Relaxed surfaces of ZnSnO3 (R3c)

Miller indices refer to the conventional cell with roughly a = 5.3 Å, c = 14.0 Å. A slab's termination, or an adsorbate's site, needn't be the most stable one. Unless it was free, the lattice is the bulk crystal's, which may come from another functional.

A (11-20) slab (24 O, 8 Sn and 8 Zn atoms), relaxed in PBEsol:
40
Lattice="5.5764 0 0 0.5805 7.6562 0 0 0 24.2794" pbc="T T F"
O 1.246 0.996 7.066
O 3.815 5.884 7.389
O 5.183 3.611 7.482
Zn 2.931 7.454 7.957
Zn 3.249 3.943 8.123
Sn 5.45 1.73 8.226
Sn 5.53 5.498 8.337
O 3.471 2.06 8.861
O 5.663 7.418 8.968
O 1.747 4.844 9.065
O 4.508 4.746 9.946
O 0.707 2.074 10.04
O 2.8 7.388 10.017
Sn 2.64 1.642 10.715
Sn 2.841 5.516 10.81
Zn 0.045 0.038 10.856
Zn 0.328 3.768 10.949
O 2.447 3.558 11.487
O 0.963 5.88 11.645
O 4.201 0.977 11.869
O 1.413 0.977 12.411
O 3.751 5.88 12.635
O 5.235 3.558 12.793
Zn 3.116 3.768 13.33
Zn 2.833 0.038 13.424
Sn 5.629 5.516 13.469
Sn 5.429 1.642 13.565
O 3.495 2.074 14.24
O 1.72 4.746 14.334
O 5.588 7.388 14.262
O 4.535 4.844 15.215
O 2.875 7.418 15.311
O 0.683 2.06 15.418
Sn 2.742 5.498 15.942
Sn 2.662 1.73 16.053
Zn 0.461 3.943 16.156
Zn 5.719 7.454 16.323
O 2.395 3.611 16.797
O 1.027 5.884 16.89
O 4.034 0.996 17.213

A (01-12) slab (18 O, 6 Sn and 6 Zn atoms), relaxed in PBEsol with the first 10 atoms held:
30
Lattice="5.2781 0 0 0 5.5764 0 0 0 24.2541" pbc="T T F"
O 4.515 2.76 10.968
O 3.402 5.548 10.968
Zn 0 0.592 11.231
Zn 2.639 3.381 11.231
O 1.598 1.97 12.179
O 1.041 4.758 12.179
Sn 2.639 0.358 12.897
Sn 0 3.146 12.897
O 4.443 1.248 13.286
O 3.474 4.036 13.286
O 0.734 2.26 7.199
O 1.905 5.048 7.199
Zn 0.209 0.378 7.494
Zn 2.43 3.166 7.494
O 3.603 1.758 8.3
O 4.314 4.546 8.3
Sn 2.654 0.072 9.016
Sn 5.263 2.86 9.016
O 0.857 0.968 9.541
O 1.782 3.757 9.541
O 1.823 0.268 14.802
O 0.816 3.056 14.802
Zn 5.195 0.833 15.052
Zn 2.722 3.621 15.052
O 3.705 2.25 16.151
O 4.212 5.038 16.151
Sn 2.498 0.632 16.688
Sn 0.141 3.42 16.688
O 0.864 1.627 17.287
O 1.775 4.415 17.287

A (10-17) slab (36 O, 12 Sn and 12 Zn atoms), relaxed in PBEsol with the first 24 atoms held:
60
Lattice="5.2781 0 0 -2.6391 11.6433 0 0 0 25.667" pbc="T T F"
Sn 2.639 1.688 10.832
O -1.804 9.84 10.807
Zn 0 0.006 10.875
O -1.041 4.901 11.193
O 0.763 11.492 11.53
O 1.804 6.112 11.724
Sn 0 9.603 11.749
Zn 2.639 7.921 11.792
O 1.041 1.173 12.11
O -0.763 7.764 12.447
O 3.474 2.384 12.64
Zn 2.639 4.193 12.708
Sn 0 5.875 12.666
O 1.598 9.089 13.027
O 0.763 4.036 13.364
Zn 2.639 0.465 13.625
Sn 0 2.147 13.582
O -0.835 10.299 13.557
O 3.68 5.361 13.944
O 4.515 0.308 14.28
O 0.835 6.571 14.474
Zn 0 8.38 14.542
Sn 2.639 10.062 14.499
O 1.598 1.633 14.86
O 3.385 1.149 7.223
O 0.751 2.818 7.619
Zn 2.642 2.876 7.712
O -0.671 9.229 8.04
Zn 0.054 11.038 8.085
Sn -0.103 1.133 8.15
O 2.004 10.744 8.263
O 3.604 4.321 8.43
O 0.965 5.779 8.889
Sn 2.872 9.122 9.032
Zn 0.074 7.43 9.051
O 1.557 0.528 9.337
Zn 0.076 4.012 9.256
O 3.454 7.254 9.559
O 4.44 1.745 9.922
Sn 2.652 5.342 9.902
O 1.133 8.67 10.226
O 1.766 3.497 10.452
O -1.813 8.188 15.237
O 4.376 2.885 15.41
Zn 0.044 4.558 15.472
Sn 2.657 6.276 15.453
O 0.997 9.515 15.799
O 1.888 4.522 16.086
Sn 2.564 2.597 16.336
O -1.789 10.797 16.398
Zn 0.088 1.045 16.675
O -0.973 5.803 16.695
O 3.492 0.854 16.943
Sn -0.015 7.402 17.214
O 1.903 7.197 17.259
Sn 0.065 10.703 17.251
Zn 2.554 9.15 17.639
O 1.176 2.211 17.652
O -0.906 8.839 18.116
O 1.366 10.195 18.599

A (01-15) slab (60 O, 20 Sn and 20 Zn atoms), relaxed in PBEsol with the first 38 atoms held:
100
Lattice="9.3173 0 0 -2.99 10.124 0 0 0 26.2246" pbc="T T F"
O 6.468 3.792 10.975
O 4.973 8.853 10.975
Zn 3.518 1.039 11.226
Zn 2.023 6.101 11.226
Sn 0.214 0.063 11.437
Sn -1.281 5.125 11.437
O 1.611 1.561 11.479
O 0.116 6.623 11.479
O 5.721 0.894 11.918
O 4.226 5.956 11.918
O -0.158 3.575 12.17
O -1.653 8.637 12.17
Zn 5.187 4.284 12.421
Zn 3.692 9.346 12.421
Sn 1.883 3.308 12.631
Sn 0.388 8.37 12.631
O 3.87 2.809 12.674
O 2.375 7.871 12.674
O 8.452 0.54 13.112
O 6.957 5.602 13.112
O 3.478 0.157 13.364
O 1.983 5.219 13.364
Zn 8.351 2.466 13.615
Zn 6.856 7.528 13.615
Sn 5.046 1.49 13.826
Sn 3.551 6.552 13.826
O 6.444 2.989 13.868
O 4.949 8.051 13.868
O 1.236 2.321 14.307
O -0.259 7.383 14.307
O 4.674 5.003 14.559
O 3.179 10.065 14.559
Zn 2.197 0.649 14.81
Zn 0.702 5.711 14.81
Sn 6.715 4.735 15.02
Sn 5.22 9.797 15.02
O -0.615 4.236 15.062
O -2.11 9.298 15.062
O -0.038 0.217 7.045
O 7.629 5.278 7.081
O 4.311 3.297 7.265
O 3.55 0.056 7.796
Zn 4.969 1.549 7.781
O 1.96 5.189 7.755
Zn 6.144 4.313 7.87
Zn 3.384 6.451 7.931
Sn 1.596 0.485 8.017
Sn -0.025 5.536 8.012
O 4.805 7.696 8.213
Zn 4.947 9.613 8.152
O 6.681 2.498 8.308
O 0.118 7.5 8.509
O 1.632 2.402 8.568
O 3.09 10.115 8.738
Sn 3.217 3.665 8.936
O 4.596 5.211 9.059
Sn 1.603 8.803 9.065
O -1.965 9.575 9.62
O -0.404 4.538 9.67
O 4.334 2.108 9.833
O 2.724 7.257 9.809
Zn 0.38 2.819 10.045
Zn -1.142 7.879 10.048
Sn 6.433 1.94 10.213
Sn 4.929 6.975 10.183
O 8.389 1.384 10.328
O 6.89 6.494 10.344
O 2.221 4.17 10.718
O 0.653 9.262 10.763
O 3.862 1.97 15.472
Zn 3.604 3.881 15.588
O 2.465 6.95 15.564
Zn 2.14 8.82 15.636
O 6.781 6.597 15.81
O 8.389 1.459 15.929
Sn -0.965 7.966 16.24
Sn 0.529 2.953 16.291
O 1.989 4.373 16.401
O 0.484 9.534 16.388
O 5.954 3.609 16.59
O 4.614 8.686 16.647
O 0.139 6.425 16.876
O 1.687 1.392 17.253
Sn 3.744 1.273 17.372
Zn 7.216 2.117 17.416
Zn 5.796 7.105 17.463
O 5.703 0.845 17.643
Sn 2.077 6.19 17.659
O 4.166 5.93 17.814
O -0.653 3.292 17.871
O -2.062 8.414 17.878
Zn 0.443 0.113 18.044
Sn 5.257 4.338 18.329
Sn 3.728 9.359 18.305
Zn -0.637 5.153 18.54
O 2.294 8.092 18.47
O 3.961 2.869 18.607
O 6.752 5.507 18.814
O 8.113 0.442 18.929
O 1.137 5.391 19.166

A (11-26) slab (36 O, 12 Sn and 12 Zn atoms), relaxed in PBEsol with the first 20 atoms held:
60
Lattice="7.6782 0 0 -3.6283 8.3911 0 0 0 23.7705" pbc="T T F"
Zn 0.641 0.277 10.638
Zn 4.48 0.277 10.638
O 1.691 4.181 10.647
O 0.543 6.7 10.694
O 2.74 1.23 10.831
O 4.382 5.26 11.2
Sn -1.344 6.059 11.172
Sn 2.495 6.059 11.172
O 5.53 2.216 11.337
O 2.951 8.046 11.384
O 0.543 1.72 12.443
Zn 0.852 3.688 12.386
Zn 4.691 3.688 12.386
O -1.937 7.592 12.395
O -0.888 4.641 12.58
O 4.382 0.28 12.949
Sn 2.495 1.079 12.921
Sn 6.335 1.079 12.921
O 2.951 3.066 13.133
O 1.902 5.627 13.085
O -3.522 8.26 7.086
O -1.813 5.731 7.184
Zn 0.311 1.86 7.252
O 6.151 2.573 7.315
O 0.592 6.922 7.33
Zn 4.353 1.906 7.372
O 2.593 1.163 7.513
O 1.249 3.545 7.681
Sn -1.466 7.606 7.686
Zn -0.033 4.963 7.812
Sn 2.414 7.576 7.897
Zn 4.671 5.198 8.738
O 5.279 0.708 8.924
O 4.077 3.254 8.866
O 2.984 6.126 9.057
O 0.304 1.763 9.43
Sn 2.161 2.751 9.403
Sn 6.113 2.633 9.451
O -1.155 4.607 9.56
O -2.053 7.278 9.583
Zn -2.912 7 13.913
O 5.675 2.567 14.099
Zn 1.113 7.034 14.096
O 4.55 5.137 14.198
O 3.151 8.023 14.264
O 0.722 3.732 14.716
O 1.798 0.616 14.791
Sn -1.206 4.412 14.753
Sn 2.696 4.445 14.802
O -0.606 6.434 14.887
Zn 1 2.194 15.933
O 2.2 6.176 15.904
O 2.894 2.929 16.121
Zn 4.853 2.318 16.201
Sn -0.936 7.892 16.209
Sn 3.106 7.919 16.33
O 4.51 0.293 16.475
O 5.843 3.915 16.534
O -0.61 1.418 16.678
O -2.671 7.298 16.914

A (11-23) slab (60 O, 20 Sn and 20 Zn atoms), relaxed in PBEsol with the first 34 atoms held:
100
Lattice="9.142 0 0 -3.0473 10.7283 0 0 0 25.7679" pbc="T T F"
O 1.565 3.674 10.815
O 0.041 9.038 10.815
Zn 3.047 0.552 11.384
Zn 1.524 5.916 11.384
Sn 7.618 5.294 11.735
Sn 6.095 10.658 11.735
O 0.041 1.915 12.449
O -1.482 7.279 12.449
Zn 4.571 3.883 12.533
Zn 3.047 9.247 12.533
O 5.934 2.016 12.629
O 4.41 7.381 12.629
O 3.166 2.052 12.691
O 1.643 7.416 12.691
Sn 1.524 3.261 12.884
O 0.119 4.835 12.871
O 2.887 4.871 12.933
Sn 0 8.625 12.884
O -1.405 10.2 12.871
O 1.363 10.235 12.933
O 6.136 4.972 13.113
O 4.612 10.336 13.113
Zn 7.618 1.85 13.682
Zn 6.095 7.214 13.682
Sn 4.571 1.228 14.033
Sn 3.047 6.593 14.033
O 4.612 3.213 14.747
O 3.089 8.577 14.747
Zn 0 5.181 14.83
Zn -1.524 10.545 14.83
O 1.363 3.315 14.926
O -0.161 8.679 14.926
O 7.737 3.35 14.989
O 6.214 8.714 14.989
O 7.25 5.937 7.619
O 6.256 9.91 7.612
Sn 6.403 7.891 7.879
O 4.266 4.843 8.039
O 0.298 10.434 7.952
O 2.894 10.513 8.031
Zn 4.597 1.253 8.116
O 1.515 5.005 8.056
Zn 3.057 6.401 8.077
O -0.018 1.785 8.243
O 1.588 7.68 8.189
O 2.894 2.228 8.271
Zn 7.698 0.423 8.373
Sn 1.574 0.581 8.353
Sn 0.031 6.317 8.391
O 4.551 7.648 8.427
O 6.017 2.495 8.533
O -0.935 8.159 8.578
Zn 6.049 4.59 8.85
Sn 1.611 9.398 9.343
Sn 3.011 3.95 9.383
Zn -0.02 2.567 10.118
O 4.618 0.603 10.226
O 3.077 5.965 10.195
O 6.21 6.178 10.32
O 1.392 0.654 10.36
O 7.738 0.849 10.402
O -0.158 6.111 10.377
O 7.459 3.668 10.487
Zn -1.533 7.972 10.501
Sn 6.064 2.03 10.582
O 4.617 3.532 10.614
Sn 4.517 7.376 10.587
O 3.076 8.828 10.614
O 5.922 8.924 10.641
Sn 6.092 4.565 15.14
O 6.233 0.767 15.166
O 4.677 6.141 15.171
O -1.656 6.164 15.196
Sn 4.56 9.923 15.155
O -0.121 0.735 15.323
O 3.14 0.716 15.335
O 1.531 6.326 15.354
Zn 1.513 8.546 15.939
Sn 0.209 2.487 16.358
Sn -1.466 7.8 16.389
Zn 3.559 3.253 16.622
Zn 6.306 1.312 17.086
O 0.141 4.458 17.227
O 5.856 4.678 17.166
Zn 4.639 6.311 17.249
Sn 3.123 0.5 17.324
Sn 1.55 5.918 17.344
O -1.41 9.802 17.282
O 4.257 10.092 17.295
O 1.48 9.793 17.442
O 1.86 2.058 17.467
O 0.127 7.309 17.544
O 4.569 1.857 17.644
O 3.192 4.86 17.557
O 7.853 2.232 17.728
O 2.968 7.428 17.675
O 6.112 7.589 17.695
Zn 7.482 4.118 17.794
Zn 5.953 9.509 17.834
Sn 2.925 9.165 18.745

A (0001) slab (72 O, 24 Sn and 24 Zn atoms), relaxed in PBEsol with the first 56 atoms held:
120
Lattice="10.5562 0 0 -5.2781 9.142 0 0 0 28.9532" pbc="T T F"
O -0.763 1.405 11.81
O 4.515 1.405 11.81
O 1.804 3.208 11.81
O 7.082 3.208 11.81
O -1.041 4.53 11.81
O 4.237 4.53 11.81
O -3.402 5.976 11.81
O 1.876 5.976 11.81
O -0.835 7.779 11.81
O 4.443 7.779 11.81
O -3.68 9.101 11.81
O 1.598 9.101 11.81
Zn 2.639 1.524 12.473
Zn 7.917 1.524 12.473
Zn 0 6.095 12.473
Zn 5.278 6.095 12.473
Sn 0 0 13.187
Sn 5.278 0 13.187
Sn -2.639 4.571 13.187
Sn 2.639 4.571 13.187
O 3.474 0.161 14.145
O 8.752 0.161 14.145
O 1.041 1.482 14.145
O 6.319 1.482 14.145
O 3.402 2.928 14.145
O 8.68 2.928 14.145
O 0.835 4.731 14.145
O 6.113 4.731 14.145
O -1.598 6.053 14.145
O 3.68 6.053 14.145
O 0.763 7.499 14.145
O 6.041 7.499 14.145
Zn 0 3.047 14.808
Zn 5.278 3.047 14.808
Zn -2.639 7.618 14.808
Zn 2.639 7.618 14.808
Sn 2.639 1.524 15.522
Sn 7.917 1.524 15.522
Sn 0 6.095 15.522
Sn 5.278 6.095 15.522
O -0.835 1.684 16.48
O 4.443 1.684 16.48
O 1.598 3.006 16.48
O 6.876 3.006 16.48
O -0.763 4.452 16.48
O 4.515 4.452 16.48
O -3.474 6.255 16.48
O 1.804 6.255 16.48
O -1.041 7.577 16.48
O 4.237 7.577 16.48
O -3.402 9.023 16.48
O 1.876 9.023 16.48
Zn 0 0 17.143
Zn 5.278 0 17.143
Zn -2.639 4.571 17.143
Zn 2.639 4.571 17.143
O 3.725 1.883 6.987
O 7.064 2.284 6.987
O 5.046 4.975 6.987
Zn 5.278 3.047 7.164
Sn 2.811 1.561 8.635
Sn 7.799 1.654 8.635
Sn 5.224 5.927 8.635
O 8.699 0.014 9.386
O 0.941 1.601 9.385
O 0.869 4.393 9.45
O -1.908 6.192 9.45
O 6.194 7.527 9.386
O 1.039 7.698 9.45
O -1.579 3.033 9.492
O 3.441 6.258 9.492
O -1.862 8.993 9.492
O 6.064 1.637 9.595
O 3.664 3.072 9.595
O 6.107 4.433 9.595
Sn 0 6.095 9.656
Zn 0 0 10.05
Zn 5.221 0.051 10.257
Zn 7.902 4.496 10.257
Zn 2.712 4.595 10.257
Sn 0.046 2.947 10.768
Sn -2.749 7.629 10.769
Sn 2.703 7.708 10.768
Sn 5.278 3.047 10.864
Sn 0.018 3.013 17.877
Sn 5.299 3.08 17.877
Sn -2.64 7.618 17.903
Sn 2.6 7.62 17.877
O 0.848 1.324 18.797
O 6.115 1.455 18.774
O -1.798 3.119 18.773
O 3.489 3.204 18.771
O 1.03 4.518 18.771
O 6.346 4.643 18.798
O 3.397 5.991 18.771
O 0.722 7.745 18.797
O 3.598 9.14 18.774
O -1.839 6.076 18.971
O -4.376 7.696 18.971
O -1.705 9.083 18.972
Zn 2.701 1.628 19.774
Zn 0.059 5.989 19.773
Zn 5.157 6.096 19.773
Sn 5.331 0.114 20.077
Sn -2.567 4.467 20.077
Sn 5.152 9.131 20.078
Zn 7.917 1.523 20.18
Sn 2.639 4.571 20.208
O 4.244 1.385 21.148
O 1.865 2.925 21.074
O 4.45 4.724 21.074
O -0.923 4.774 21.149
O 1.6 6.064 21.074
O 4.595 7.554 21.148
O 6.978 0.03 21.177
O 9.679 1.457 21.177
O 7.093 3.083 21.177
Zn 5.199 3.017 21.298
Zn 0.013 3.131 21.298
Zn 2.705 7.565 21.298

A (10-14) slab (96 O, 32 Sn and 32 Zn atoms), relaxed in PBEsol with the first 72 atoms held:
160
Lattice="10.5562 0 0 0 15.3564 0 0 0 25.4008" pbc="T T F"
O 4.443 2.529 10.724
O 9.721 2.529 10.724
O 0.835 6.368 10.724
O 6.113 6.368 10.724
O 4.443 10.207 10.724
O 9.721 10.207 10.724
O 0.835 14.046 10.724
O 6.113 14.046 10.724
Zn 0 0.43 11.222
Zn 5.278 0.43 11.222
Zn 0 4.269 11.222
Zn 5.278 4.269 11.222
Zn 0 8.108 11.222
Zn 5.278 8.108 11.222
Zn 0 11.947 11.222
Zn 5.278 11.947 11.222
Sn 2.639 2.074 11.582
Sn 7.917 2.074 11.582
Sn 2.639 5.913 11.582
Sn 7.917 5.913 11.582
Sn 2.639 9.752 11.582
Sn 7.917 9.752 11.582
Sn 2.639 13.591 11.582
Sn 7.917 13.591 11.582
O 3.402 0.121 11.821
O 8.68 0.121 11.821
O 1.876 3.961 11.821
O 7.154 3.961 11.821
O 3.402 7.8 11.821
O 8.68 7.8 11.821
O 1.876 11.639 11.821
O 7.154 11.639 11.821
O 1.041 1.269 12.7
O 6.319 1.269 12.7
O 4.237 5.108 12.7
O 9.515 5.108 12.7
O 1.041 8.947 12.7
O 6.319 8.947 12.7
O 4.237 12.787 12.7
O 9.515 12.787 12.7
O 3.474 2.318 13.504
O 8.752 2.318 13.504
O 1.804 6.157 13.504
O 7.082 6.157 13.504
O 3.474 9.997 13.504
O 8.752 9.997 13.504
O 1.804 13.836 13.504
O 7.082 13.836 13.504
Zn 2.639 0.219 14.002
Zn 7.917 0.219 14.002
Zn 2.639 4.058 14.002
Zn 7.917 4.058 14.002
Zn 2.639 7.898 14.002
Zn 7.917 7.898 14.002
Zn 2.639 11.737 14.002
Zn 7.917 11.737 14.002
Sn 0 1.863 14.362
Sn 5.278 1.863 14.362
Sn 0 5.702 14.362
Sn 5.278 5.702 14.362
Sn 0 9.541 14.362
Sn 5.278 9.541 14.362
Sn 0 13.38 14.362
Sn 5.278 13.38 14.362
O 0.763 3.75 14.601
O 6.041 3.75 14.601
O 4.515 7.589 14.601
O 9.793 7.589 14.601
O 0.763 11.428 14.601
O 6.041 11.428 14.601
O 4.515 15.267 14.601
O 9.793 15.267 14.601
O 6.287 1.559 7.177
O 9.232 5.519 7.203
O 6.725 7.166 7.624
O 3.586 10.692 7.718
O 8.813 2.539 7.77
Zn 7.996 4.307 7.92
O 8.697 10.42 7.897
O 7.205 14.008 7.897
O 1.908 14.202 7.934
Zn 7.777 0.729 8.023
O 1.794 6.255 7.978
O 3.343 2.598 8.06
Zn 7.939 8.42 8.317
Zn 2.697 12.255 8.324
Zn 7.907 12.141 8.381
Zn 2.677 0.617 8.472
Zn 2.612 4.34 8.538
O 6.099 4.291 8.531
O 9.754 0.229 8.604
Sn 10.444 5.98 8.647
O 0.757 11.837 8.632
Sn 5.269 2.278 8.663
Sn 10.397 2.244 8.848
Sn 5.493 6.231 8.801
Zn 2.471 7.759 8.823
O 9.844 8.052 8.782
Sn 5.052 9.996 8.816
Sn 10.418 10.015 8.832
Sn 0.15 13.842 8.832
Sn 5.462 13.832 8.837
O 6.034 11.802 8.91
O 4.494 0.22 8.997
O 0.748 4.03 9.025
O 4.374 8.02 8.95
O 3.794 5.347 9.839
O 1.594 9.214 9.802
O 1.468 1.365 9.893
O 6.842 1.489 9.946
O 6.797 9.196 9.851
O 9.073 12.95 9.873
O 3.739 12.985 9.884
O 8.972 5.294 9.981
O 3.65 12.674 15.337
O 1.669 1.189 15.354
O 6.92 1.161 15.437
O 3.669 4.895 15.398
O 1.563 8.714 15.376
O 6.911 8.782 15.402
O 8.924 12.656 15.404
O 8.96 4.895 15.473
O 9.774 2.344 16.264
O 6.057 6.122 16.284
O 6.19 13.871 16.252
O 4.291 9.708 16.37
O 9.654 9.895 16.365
O 0.972 13.543 16.377
O 4.481 1.886 16.508
O 0.869 5.753 16.528
Zn 0.362 3.821 16.657
Zn 5.017 15.302 16.683
Sn 7.775 5.502 16.935
Sn 8.069 1.713 16.951
Zn 5.202 7.816 16.999
Zn 10.542 11.631 16.974
Sn 2.409 9.203 17.13
Sn 7.853 9.413 17.069
Sn 2.844 12.924 17.142
Sn 7.895 13.218 17.062
Sn 2.307 1.369 17.234
Sn 2.914 5.37 17.202
Zn 5.201 3.485 17.285
Zn 10.55 7.403 17.291
O 3.366 7.331 17.385
O 1.825 11.145 17.398
O 7.221 11.345 17.434
O 2.028 3.407 17.485
O 7.254 3.535 17.531
O 8.643 7.182 17.532
O 3.326 14.955 17.502
Zn 5.31 10.876 17.704
O 8.387 15.274 17.692
Zn 10.473 14.628 17.818
O 9.553 12.936 18.14
O 6.266 8.977 18.158
O 0.793 0.811 18.342
O 4.408 4.77 18.323
O 0.998 8.539 18.317
O 4.298 12.322 18.308
